Relaxed surfaces of Hf2Si (I4/mcm)

Miller indices refer to the conventional cell with roughly a = 6.6 Å, c = 5.2 Å. A slab's termination, or an adsorbate's site, needn't be the most stable one. Unless it was free, the lattice is the bulk crystal's, which may come from another functional.

A (211) slab (12 Hf and 6 Si atoms), relaxed in RPBE:
18
Lattice="5.3671 0 0 1.548 8.2993 0 0 0 21.4471" pbc="T T F"
Si 2.313 7.313 7.517
Hf 4.839 3.592 7.9
Hf 2.083 1.477 8.111
Hf 4.904 6.847 8.24
Hf 2.118 4.767 8.566
Si 4.782 0.881 8.677
Si 3.442 2.836 10.099
Hf 2.301 7.33 10.386
Hf 4.889 5.193 10.689
Hf 0.753 2.343 10.759
Hf 3.341 0.205 11.061
Si 2.2 4.7 11.349
Si 6.227 6.654 12.77
Hf 3.525 2.768 12.881
Hf 0.738 0.688 13.207
Hf 3.559 6.059 13.336
Hf 0.803 3.944 13.547
Si 3.33 0.223 13.93

A (211) slab with O added as an adsorbate (12 Hf, 1 O and 6 Si atoms), relaxed in RPBE with the first 9 atoms held:
19
Lattice="5.3671 0 0 1.548 8.2993 0 0 0 21.4471" pbc="T T F"
Si 2.313 7.313 6.267
Hf 4.839 3.592 6.65
Hf 2.083 1.477 6.861
Hf 4.904 6.847 6.99
Hf 2.118 4.767 7.316
Si 4.782 0.881 7.427
Si 3.442 2.836 8.849
Hf 2.301 7.33 9.136
Hf 4.889 5.193 9.439
Hf 0.736 2.347 9.512
Hf 3.34 0.216 9.797
Si 2.21 4.697 10.108
Si 6.25 6.657 11.51
Hf 3.472 2.728 11.692
Hf 0.761 0.687 11.942
Hf 3.585 6.011 12.127
Hf 6.079 3.976 12.284
Si 3.341 0.195 12.667
O 4.22 4.266 13.079
